Relaxed point defects in Zr5Si3 (P63/mcm)

Each is one defect in a periodic cell, named by the atoms that it adds and removes. Nearby atoms may have rearranged, and its site needn't be the most stable one. Unless it was free, the lattice is the bulk crystal's, which may come from another functional.

One interstitial Ga atom (GaSi24Zr40), relaxed in r2SCAN with the lattice free:
65
Lattice="-8.0241 0 5.6027 -16.0512 0 -0.0044 0 -13.9037 0" pbc="T T T"
Zr -14.007 -0.004 1.333
Si -3.068 -0.004 1.327
Zr -17.032 -12.131 1.354
Zr -9.044 -12.076 1.438
Si -14.456 -11.199 1.351
Si -6.414 -11.174 1.377
Si -10.451 -9.631 1.358
Si -2.41 -9.648 1.392
Zr -13.018 -8.712 1.362
Zr -4.986 -8.706 1.39
Zr -17.969 -6.956 1.366
Si -15.109 -6.956 1.369
Zr -9.958 -6.956 1.378
Si -7.09 -6.956 1.373
Zr -13.018 -5.199 1.362
Zr -4.986 -5.205 1.39
Si -10.451 -4.28 1.358
Si -2.41 -4.263 1.392
Si -14.456 -2.712 1.351
Si -6.414 -2.737 1.377
Zr -17.032 -1.78 1.354
Zr -9.044 -1.835 1.438
Si -11.153 -0.004 1.417
Zr -5.894 -0.004 1.505
Zr -20.028 -11.578 2.775
Zr -11.997 -11.556 2.77
Zr -16.008 -9.255 2.766
Zr -7.992 -9.259 2.78
Zr -16.008 -4.656 2.766
Zr -7.992 -4.652 2.78
Zr -11.997 -2.355 2.77
Zr -20.028 -2.333 2.775
Zr -14.972 -12.048 4.085
Zr -14.972 -1.863 4.085
Zr -18.122 -0.004 4.098
Zr -6.972 -12.13 4.198
Si -17.594 -11.169 4.171
Si -9.546 -11.199 4.188
Si -21.589 -9.65 4.165
Si -13.544 -9.628 4.189
Zr -19.017 -8.707 4.163
Zr -10.981 -8.708 4.183
Si -16.911 -6.956 4.179
Zr -14.038 -6.956 4.169
Si -8.887 -6.956 4.176
Zr -6.03 -6.956 4.184
Zr -19.017 -5.204 4.163
Zr -10.981 -5.203 4.183
Si -21.589 -4.261 4.165
Si -13.544 -4.284 4.189
Si -17.594 -2.742 4.171
Si -9.546 -2.712 4.188
Zr -6.972 -1.781 4.198
Si -20.943 -0.004 4.212
Ga -12.868 -0.004 4.16
Zr -9.979 -0.004 4.192
Zr -20.024 -11.583 5.573
Zr -11.991 -11.558 5.587
Zr -16.011 -9.267 5.575
Zr -7.989 -9.261 5.577
Zr -16.011 -4.644 5.575
Zr -7.989 -4.65 5.577
Zr -11.991 -2.353 5.587
Zr -20.024 -2.328 5.573
Si -15.989 -0.004 5.564
